Relaxed structures: Fd-3m NdPt2(110) on P-6m2 WC(11-20)

2 cells of NdPt2(110) on 6 of WC(11-20), with [1-10] along [0001]; the film is strained by +3.5% and −2.5% in the plane and +0.2% along its normal. The learned potential PET-MAD placed the film on the substrate, for up to three pairs of terminations. DFT then relaxed up to 6 Å on each side of the interface, with the rest of the substrate held and the rest of the film rigid, and the same atoms of each slab alone.

The interface (48 C, 20 Nd, 40 Pt and 48 W atoms), relaxed in r2SCAN+rVV10:
156
Lattice="5.6658 0 0 0 15.0944 0 0 0 38.4" pbc="T T F"
W 0 2.423 7.024
W 2.833 2.423 7.024
W 0 7.454 7.024
W 2.833 7.454 7.024
W 0 12.486 7.024
W 2.833 12.486 7.024
C 1.417 0.961 7.057
C 4.25 0.961 7.057
C 1.417 5.992 7.057
C 4.25 5.992 7.057
C 1.417 11.024 7.057
C 4.25 11.024 7.057
W 0.001 0.006 8.321
W 2.834 0.006 8.321
W 0.001 5.037 8.321
W 2.834 5.037 8.321
W 0.001 10.069 8.321
W 2.834 10.069 8.321
C 1.415 3.365 8.353
C 4.248 3.365 8.353
C 1.415 8.396 8.353
C 4.248 8.396 8.353
C 1.415 13.428 8.353
C 4.248 13.428 8.353
C 1.415 0.836 9.822
C 4.248 0.836 9.822
W 0 2.526 9.822
W 2.833 2.526 9.822
C 1.415 5.867 9.822
C 4.248 5.867 9.822
W 0 7.557 9.822
W 2.833 7.557 9.822
C 1.415 10.899 9.822
C 4.248 10.899 9.822
W 0 12.589 9.822
W 2.833 12.589 9.822
W 0.001 0 11.267
W 2.834 0 11.267
C 1.414 3.351 11.271
C 4.247 3.351 11.271
W 0.001 5.031 11.267
W 2.834 5.031 11.267
C 1.414 8.382 11.271
C 4.247 8.382 11.271
W 0.001 10.063 11.267
W 2.834 10.063 11.267
C 1.414 13.414 11.271
C 4.247 13.414 11.271
C 1.416 0.846 12.709
C 4.249 0.844 12.713
W 2.833 2.518 12.72
W 5.665 2.518 12.72
C 1.416 5.872 12.72
C 4.249 5.871 12.721
W 2.833 7.543 12.732
W 5.665 7.543 12.732
C 1.416 10.903 12.717
C 4.249 10.903 12.716
W 0 12.579 12.729
W 2.832 12.579 12.729
W 2.835 0.012 14.159
W 5.663 0.012 14.159
C 1.416 3.361 14.165
C 4.249 3.362 14.169
W 0 5.036 14.171
W 2.833 5.036 14.171
C 1.416 8.367 14.182
C 4.249 8.37 14.197
W 2.834 10.054 14.158
W 5.665 10.054 14.158
C 1.416 13.42 14.172
C 4.249 13.414 14.187
C 1.416 0.893 15.57
C 4.249 0.872 15.627
W 2.84 2.545 15.631
W 5.659 2.545 15.631
C 4.249 5.841 15.644
C 1.416 10.905 15.598
C 4.249 10.908 15.632
C 1.416 5.858 15.658
W 2.834 7.538 15.675
W 5.664 7.538 15.675
W -0.001 12.585 15.653
W 2.833 12.585 15.653
C 1.416 3.467 16.885
C 1.416 8.504 16.898
C 1.416 13.56 16.927
C 4.249 3.49 16.954
W 0.007 10.022 17.004
W 2.826 10.023 17.004
C 4.249 13.575 16.951
W 0.057 15.066 16.98
W 2.775 15.066 16.98
W 0.014 4.998 17.071
W 2.819 4.998 17.071
C 4.249 8.455 17.099
Pt 4.248 6.94 18.526
Pt 1.415 2.62 18.71
Pt 1.415 10.721 18.999
Pt 4.248 14.256 19.004
Nd 4.248 2.302 19.227
Nd 1.415 7.575 19.218
Pt 0.029 4.92 19.916
Pt 2.8 4.92 19.915
Nd 1.415 0.038 20.076
Nd 4.248 9.668 20.132
Pt 2.853 12.435 20.437
Pt 5.642 12.434 20.437
Pt 1.414 3.008 21.418
Pt 4.247 6.737 21.376
Pt 1.415 10.467 21.571
Pt 4.248 14.446 21.561
Nd 4.247 3.867 22.626
Nd 1.414 5.917 22.614
Pt 2.837 8.625 22.843
Pt 5.657 8.625 22.843
Pt 0.008 1.151 22.865
Pt 2.82 1.151 22.864
Nd 4.248 11.501 22.918
Nd 1.415 13.387 22.907
Pt 1.414 3.002 24.2
Pt 4.247 6.781 24.196
Pt 1.414 10.549 24.2
Pt 4.247 14.328 24.196
Nd 1.417 0.186 25.566
Nd 4.245 2.042 25.568
Pt 2.838 4.887 25.565
Pt 5.66 4.891 25.567
Nd 1.417 7.733 25.566
Nd 4.245 9.589 25.568
Pt 2.838 12.435 25.565
Pt 5.66 12.438 25.567
Pt 1.416 2.988 26.97
Pt 4.25 6.793 26.974
Pt 1.416 10.535 26.97
Pt 4.25 14.341 26.974
Nd 4.253 3.916 28.251
Nd 1.418 5.857 28.252
Nd 4.253 11.463 28.251
Nd 1.418 13.405 28.252
Pt 0.005 1.114 28.386
Pt 2.834 1.121 28.385
Pt 0.005 8.662 28.386
Pt 2.834 8.668 28.385
Pt 1.417 2.705 30.075
Pt 4.248 7.08 30.072
Pt 1.417 10.252 30.075
Pt 4.248 14.627 30.072
Pt 0.003 4.895 30.728
Pt 2.841 4.885 30.727
Pt 0.003 12.442 30.728
Pt 2.841 12.432 30.727
Nd 1.416 0.001 31.22
Nd 4.253 2.243 31.231
Nd 1.416 7.548 31.22
Nd 4.253 9.791 31.231

The strained slab of Fd-3m NdPt2(110) alone (20 Nd and 40 Pt atoms), relaxed in r2SCAN+rVV10:
60
Lattice="5.6658 0 0 0 15.0944 0 0 0 25.92" pbc="T T F"
Nd 4.246 2.513 6.848
Nd 4.247 10.06 6.846
Pt 1.413 2.913 6.984
Pt 1.414 10.46 6.984
Pt 4.246 7.212 7.16
Pt 4.246 14.759 7.16
Nd 1.413 0.247 8.103
Nd 1.414 7.795 8.103
Pt 2.829 4.898 8.285
Pt 5.664 4.899 8.285
Pt 2.829 12.446 8.285
Pt 5.663 12.446 8.284
Pt 1.412 2.97 9.626
Pt 1.412 10.517 9.626
Pt 4.246 6.687 9.697
Pt 4.246 14.234 9.697
Nd 4.245 3.71 10.71
Nd 4.245 11.257 10.71
Nd 1.412 5.747 10.94
Nd 1.412 13.294 10.94
Pt 0.015 1.01 10.991
Pt 2.809 1.01 10.99
Pt 0.015 8.557 10.991
Pt 2.809 8.557 10.99
Pt 1.412 2.91 12.322
Pt 4.245 6.69 12.318
Pt 1.412 10.458 12.322
Pt 4.245 14.237 12.318
Nd 1.415 0.095 13.688
Nd 4.243 1.951 13.69
Pt 2.836 4.796 13.687
Pt 5.658 4.8 13.689
Nd 1.415 7.642 13.688
Nd 4.243 9.498 13.69
Pt 2.836 12.343 13.687
Pt 5.658 12.347 13.689
Pt 1.414 2.897 15.092
Pt 4.248 6.702 15.096
Pt 1.414 10.444 15.092
Pt 4.248 14.249 15.096
Nd 4.251 3.825 16.373
Nd 1.417 5.766 16.374
Nd 4.251 11.372 16.373
Nd 1.417 13.313 16.374
Pt 0.003 1.023 16.508
Pt 2.832 1.03 16.507
Pt 0.003 8.57 16.508
Pt 2.832 8.577 16.507
Pt 1.415 2.614 18.197
Pt 4.246 6.989 18.194
Pt 1.415 10.161 18.197
Pt 4.246 14.536 18.194
Pt 0.001 4.804 18.85
Pt 2.839 4.794 18.849
Pt 2.839 12.341 18.849
Pt 0.001 12.351 18.85
Nd 1.414 7.457 19.342
Nd 1.414 15.004 19.342
Nd 4.251 2.152 19.353
Nd 4.251 9.699 19.353

The interface (48 C, 20 Nd, 40 Pt and 48 W atoms), relaxed in r2SCAN+rVV10:
156
Lattice="5.6658 0 0 0 15.0944 0 0 0 38.4" pbc="T T F"
W 0 2.423 6.717
W 2.833 2.423 6.717
W 0 7.454 6.717
W 2.833 7.454 6.717
W 0 12.486 6.717
W 2.833 12.486 6.717
C 1.417 0.961 6.75
C 4.25 0.961 6.75
C 1.417 5.992 6.75
C 4.25 5.992 6.75
C 1.417 11.024 6.75
C 4.25 11.024 6.75
W 0.001 0.006 8.014
W 2.834 0.006 8.014
C 1.415 3.365 8.046
C 4.248 3.365 8.046
W 0.001 5.037 8.014
W 2.834 5.037 8.014
C 1.415 8.396 8.046
C 4.248 8.396 8.046
W 0.001 10.069 8.014
W 2.834 10.069 8.014
C 1.415 13.428 8.046
C 4.248 13.428 8.046
C 1.415 0.836 9.515
C 4.248 0.836 9.515
W 0 2.526 9.515
W 2.833 2.526 9.515
C 1.415 5.867 9.515
C 4.248 5.867 9.515
W 0 7.557 9.515
W 2.833 7.557 9.515
C 1.415 10.899 9.515
C 4.248 10.899 9.515
W 0 12.589 9.515
W 2.833 12.589 9.515
W 0.001 0 10.96
W 2.834 0 10.96
C 1.414 3.351 10.964
C 4.247 3.351 10.964
W 0.001 5.031 10.96
W 2.834 5.031 10.96
C 1.414 8.382 10.964
C 4.247 8.382 10.964
W 0.001 10.063 10.96
W 2.834 10.063 10.96
C 1.414 13.414 10.964
C 4.247 13.414 10.964
C 1.417 0.824 12.419
C 4.249 0.827 12.419
W 0 2.505 12.413
W 2.832 2.505 12.412
C 1.416 5.883 12.388
C 4.249 5.881 12.389
W 2.833 7.557 12.409
W 5.665 7.557 12.409
C 1.417 10.915 12.417
C 4.25 10.913 12.419
W -0.001 12.581 12.446
W 2.833 12.581 12.446
C 1.416 3.35 13.839
C 4.249 3.349 13.844
W 2.835 5.04 13.815
W 5.663 5.04 13.815
C 1.416 8.4 13.851
C 4.249 8.402 13.852
W -0.001 10.079 13.868
W 2.834 10.08 13.868
C 1.416 13.405 13.928
C 4.249 13.404 13.934
W 2.834 15.077 13.882
W 5.665 15.077 13.882
C 1.416 5.9 15.237
C 1.417 0.847 15.326
W 0.003 2.506 15.305
W 2.829 2.507 15.305
C 4.249 5.884 15.267
W 2.835 7.545 15.312
W 5.664 7.545 15.313
C 4.251 10.884 15.335
C 4.25 0.835 15.356
C 1.417 10.907 15.364
W 2.837 12.606 15.437
W 5.663 12.605 15.437
C 4.249 3.486 16.531
C 1.415 3.458 16.594
W 0.037 4.98 16.601
W 2.794 4.98 16.6
C 1.418 8.439 16.605
C 4.25 8.485 16.607
W 0.038 9.956 16.738
W 2.797 9.955 16.735
C 1.417 13.61 16.736
W 0.033 0.067 16.792
W 2.802 0.069 16.791
C 4.249 13.586 16.841
Pt 4.24 11.854 18.061
Pt 4.239 3.812 18.538
Nd 4.24 7.173 18.671
Nd 1.403 12.428 18.922
Pt 2.785 1.538 18.966
Pt 5.66 1.533 18.955
Pt 0.012 9.715 19.447
Pt 2.742 9.697 19.442
Nd 1.399 4.57 19.465
Nd 4.226 14.233 19.749
Pt 1.368 7.702 20.723
Pt 1.379 0.062 20.751
Pt 4.2 11.42 20.86
Pt 4.192 3.594 21.034
Nd 4.204 8.46 22.01
Pt 2.781 5.724 22.081
Pt 5.627 5.72 22.073
Nd 1.372 10.517 22.11
Nd 1.363 2.842 22.194
Pt 2.771 13.291 22.23
Pt 5.645 13.286 22.229
Nd 4.197 1.069 22.31
Pt 1.37 0.102 23.536
Pt 1.369 7.597 23.522
Pt 4.203 11.387 23.537
Pt 4.205 3.969 23.627
Pt 2.784 1.978 24.895
Pt 5.628 1.981 24.894
Nd 1.369 4.827 24.897
Nd 4.207 6.683 24.895
Pt 2.784 9.525 24.895
Pt 5.628 9.529 24.894
Nd 1.369 12.374 24.897
Nd 4.207 14.23 24.895
Pt 4.204 3.902 26.233
Pt 4.204 11.449 26.233
Pt 1.373 0.111 26.34
Pt 1.373 7.658 26.34
Nd 4.199 0.938 27.659
Nd 1.369 2.936 27.652
Pt 2.78 5.75 27.702
Pt 5.627 5.753 27.702
Nd 4.199 8.485 27.659
Nd 1.369 10.484 27.652
Pt 2.78 13.297 27.702
Pt 5.627 13.3 27.702
Pt 4.208 3.821 28.93
Pt 4.208 11.368 28.93
Pt 1.372 7.248 29.484
Pt 1.372 14.795 29.484
Pt 2.76 1.907 30.186
Pt 5.652 1.905 30.186
Pt 2.76 9.454 30.186
Pt 5.652 9.453 30.186
Nd 1.366 4.559 30.837
Nd 4.199 6.882 30.776
Nd 1.366 12.107 30.837
Nd 4.199 14.429 30.776
Pt 4.199 4.123 31.525
Pt 4.199 11.671 31.525

The strained slab of Fd-3m NdPt2(110) alone (20 Nd and 40 Pt atoms), relaxed in r2SCAN+rVV10:
60
Lattice="5.6658 0 0 0 15.0944 0 0 0 26.88" pbc="T T F"
Pt 4.212 4.003 6.884
Pt 4.211 11.55 6.884
Nd 1.379 4.466 7.706
Nd 1.378 12.013 7.706
Nd 4.211 6.627 7.959
Nd 4.21 14.174 7.959
Pt 2.773 1.814 8.272
Pt 5.648 1.816 8.272
Pt 2.773 9.362 8.272
Pt 5.648 9.362 8.272
Pt 1.378 7.202 9.014
Pt 1.376 14.749 9.013
Pt 4.209 3.739 9.466
Pt 4.21 11.286 9.466
Nd 1.377 2.85 10.738
Pt 2.79 5.661 10.722
Pt 5.629 5.661 10.721
Nd 1.377 10.397 10.738
Pt 2.791 13.208 10.72
Pt 5.63 13.207 10.722
Nd 4.21 0.925 10.782
Nd 4.21 8.472 10.782
Pt 1.377 0.037 12.04
Pt 1.377 7.584 12.04
Pt 4.208 3.801 12.121
Pt 4.208 11.348 12.121
Pt 2.789 1.896 13.453
Pt 5.633 1.899 13.451
Nd 1.374 4.745 13.454
Nd 4.212 6.601 13.452
Pt 2.789 9.443 13.453
Pt 5.633 9.447 13.451
Nd 1.374 12.292 13.454
Nd 4.212 14.148 13.452
Pt 4.209 3.82 14.79
Pt 4.209 11.367 14.79
Pt 1.378 0.029 14.898
Pt 1.378 7.576 14.898
Nd 4.204 0.856 16.216
Nd 1.374 2.854 16.21
Nd 4.204 8.403 16.216
Nd 1.374 10.402 16.21
Pt 2.785 5.668 16.259
Pt 5.632 5.671 16.259
Pt 2.785 13.215 16.259
Pt 5.632 13.218 16.259
Pt 4.213 3.739 17.487
Pt 4.213 11.286 17.487
Pt 1.377 7.166 18.042
Pt 1.377 14.713 18.042
Pt 2.765 1.825 18.744
Pt 5.657 1.823 18.744
Pt 2.765 9.372 18.744
Pt 5.657 9.37 18.744
Nd 4.204 6.8 19.333
Nd 4.204 14.348 19.333
Nd 1.371 4.478 19.394
Nd 1.371 12.025 19.394
Pt 4.204 4.042 20.082
Pt 4.204 11.589 20.082

The interface (48 C, 20 Nd, 40 Pt and 48 W atoms), relaxed in r2SCAN+rVV10:
156
Lattice="5.6658 0 0 0 15.0944 0 0 0 38.4" pbc="T T F"
W 0 2.423 6.943
W 2.833 2.423 6.943
W 0 7.454 6.943
W 2.833 7.454 6.943
W 0 12.486 6.943
W 2.833 12.486 6.943
C 1.417 0.961 6.976
C 4.25 0.961 6.976
C 1.417 5.992 6.976
C 4.25 5.992 6.976
C 1.417 11.024 6.976
C 4.25 11.024 6.976
W 0.001 0.006 8.24
W 2.834 0.006 8.24
W 0.001 5.037 8.24
W 2.834 5.037 8.24
W 0.001 10.069 8.24
W 2.834 10.069 8.24
C 1.415 3.365 8.271
C 4.248 3.365 8.271
C 1.415 8.396 8.271
C 4.248 8.396 8.271
C 1.415 13.428 8.271
C 4.248 13.428 8.271
C 1.415 0.836 9.741
C 4.248 0.836 9.741
W 0 2.526 9.741
W 2.833 2.526 9.741
C 1.415 5.867 9.741
C 4.248 5.867 9.741
W 0 7.557 9.741
W 2.833 7.557 9.741
C 1.415 10.899 9.741
C 4.248 10.899 9.741
W 0 12.589 9.741
W 2.833 12.589 9.741
W 0.001 0 11.186
W 2.834 0 11.186
C 1.414 3.351 11.19
C 4.247 3.351 11.19
W 0.001 5.031 11.186
W 2.834 5.031 11.186
C 1.414 8.382 11.19
C 4.247 8.382 11.19
W 0.001 10.063 11.186
W 2.834 10.063 11.186
C 1.414 13.414 11.19
C 4.247 13.414 11.19
C 1.416 0.842 12.632
C 4.25 0.842 12.632
W 2.833 2.521 12.648
C 1.415 5.877 12.639
C 4.25 5.877 12.639
C 1.417 10.899 12.63
C 4.248 10.899 12.63
W 0 12.573 12.649
W 2.833 12.574 12.648
W 0 2.52 12.651
W 0 7.548 12.654
W 2.833 7.546 12.656
W 0 0.001 14.072
C 1.418 3.358 14.102
C 4.247 3.358 14.102
W 2.833 5.044 14.085
W 0 5.051 14.091
C 1.417 8.376 14.117
C 4.248 8.376 14.117
W 0 10.054 14.07
W 2.833 10.055 14.081
C 1.413 13.402 14.101
C 4.252 13.402 14.101
W 2.833 15.09 14.063
C 1.386 0.842 15.52
C 4.28 0.842 15.52
C 1.439 10.894 15.503
C 4.226 10.894 15.503
W 0 2.51 15.573
W 2.833 2.52 15.576
C 1.412 5.904 15.554
C 4.254 5.904 15.554
W 0 7.593 15.629
W 2.833 7.573 15.608
W 0 12.572 15.586
W 2.833 12.562 15.578
W 2.833 15.041 16.788
C 1.393 3.446 16.903
C 4.272 3.446 16.903
W 0 4.994 16.937
W 2.833 4.951 16.892
W 0 10.161 16.859
W 0 14.965 16.934
C 1.409 8.528 17.002
C 4.256 8.528 17.002
W 2.833 10.085 17.012
C 1.443 13.44 16.98
C 4.223 13.44 16.98
Pt 1.401 11.847 18.593
Pt 4.264 11.846 18.593
Nd 0 1.966 18.891
Nd 2.833 7.278 18.881
Pt 1.469 4.498 19.145
Pt 4.196 4.498 19.145
Nd 0 8.791 19.285
Nd 2.833 14.574 19.445
Pt 2.832 10.116 20.284
Pt 0 13.776 20.335
Pt 2.833 2.557 20.512
Pt 0 6.241 20.518
Nd 5.665 11.084 21.541
Pt 1.385 0.616 21.803
Pt 4.279 0.616 21.804
Nd 0 3.417 21.836
Nd 2.832 5.378 21.783
Pt 1.443 8.194 21.803
Pt 4.221 8.194 21.803
Nd 2.832 12.76 21.909
Pt 2.831 10.053 23.141
Pt 0 13.797 23.124
Pt 2.831 2.453 23.205
Pt 0 6.34 23.201
Nd 5.664 1.55 24.5
Pt 1.412 4.398 24.499
Pt 4.256 4.395 24.498
Nd 2.836 7.24 24.499
Nd 5.664 9.097 24.5
Pt 1.412 11.946 24.499
Pt 4.256 11.942 24.498
Nd 2.836 14.788 24.499
Pt 2.832 2.515 25.87
Pt 0 6.283 25.874
Pt 2.832 10.062 25.87
Pt 0 13.83 25.874
Pt 1.418 0.627 27.235
Pt 4.246 0.624 27.234
Pt 1.418 8.175 27.235
Pt 4.246 8.171 27.234
Nd 5.661 3.374 27.348
Nd 5.661 10.921 27.348
Nd 2.827 5.424 27.351
Nd 2.827 12.971 27.351
Pt 2.836 2.486 28.578
Pt 0 6.309 28.57
Pt 2.836 10.033 28.578
Pt 0 13.856 28.57
Pt 1.414 4.401 29.924
Pt 4.251 4.403 29.925
Pt 1.414 11.949 29.924
Pt 4.251 11.95 29.925
Nd 0 1.821 30.777
Nd 2.833 6.989 30.776
Nd 0 9.368 30.777
Nd 2.833 14.536 30.776
Pt 2.833 2.306 31.193
Pt 0.003 6.51 31.185
Pt 2.833 9.853 31.193
Pt 0.003 14.057 31.185

The strained slab of Fd-3m NdPt2(110) alone (20 Nd and 40 Pt atoms), relaxed in r2SCAN+rVV10:
60
Lattice="5.6658 0 0 0 15.0944 0 0 0 25.6" pbc="T T F"
Nd 5.657 1.201 6.87
Nd 2.824 6.541 6.873
Nd 5.657 8.748 6.87
Nd 2.824 14.089 6.874
Pt 1.408 3.87 7.232
Pt 4.241 3.871 7.232
Pt 1.408 11.418 7.232
Pt 4.241 11.418 7.232
Pt 2.826 1.746 7.959
Pt 5.658 5.996 7.958
Pt 2.825 9.293 7.958
Pt 5.657 13.543 7.958
Pt 1.413 0.093 9.55
Pt 4.245 0.1 9.551
Pt 1.413 7.64 9.551
Pt 4.245 7.647 9.551
Nd 5.661 2.937 9.67
Nd 2.828 4.799 9.67
Nd 5.661 10.484 9.67
Nd 2.828 12.346 9.67
Pt 2.824 1.977 10.907
Pt 5.659 5.765 10.908
Pt 2.825 9.524 10.907
Pt 5.659 13.312 10.908
Nd 5.657 1.022 12.286
Pt 1.406 3.87 12.285
Pt 4.25 3.867 12.283
Nd 2.829 6.712 12.284
Nd 5.657 8.569 12.286
Pt 1.406 11.418 12.285
Pt 4.25 11.414 12.283
Nd 2.829 14.26 12.284
Pt 2.826 1.986 13.656
Pt 5.659 5.755 13.66
Pt 2.826 9.534 13.656
Pt 5.659 13.302 13.66
Pt 1.411 0.099 15.021
Pt 4.24 0.096 15.019
Pt 1.411 7.646 15.021
Pt 4.24 7.643 15.019
Nd 5.655 2.846 15.134
Nd 2.821 4.895 15.136
Nd 5.655 10.393 15.134
Nd 2.821 12.443 15.136
Pt 2.829 1.958 16.364
Pt 5.66 5.781 16.356
Pt 2.829 9.505 16.364
Pt 5.66 13.328 16.356
Pt 1.408 3.873 17.71
Pt 4.245 3.875 17.711
Pt 1.408 11.421 17.71
Pt 4.245 11.422 17.711
Nd 5.66 1.293 18.563
Nd 2.827 6.461 18.561
Nd 5.66 8.84 18.563
Nd 2.827 14.008 18.561
Pt 2.826 1.778 18.978
Pt 5.663 5.982 18.971
Pt 2.826 9.325 18.978
Pt 5.663 13.529 18.971
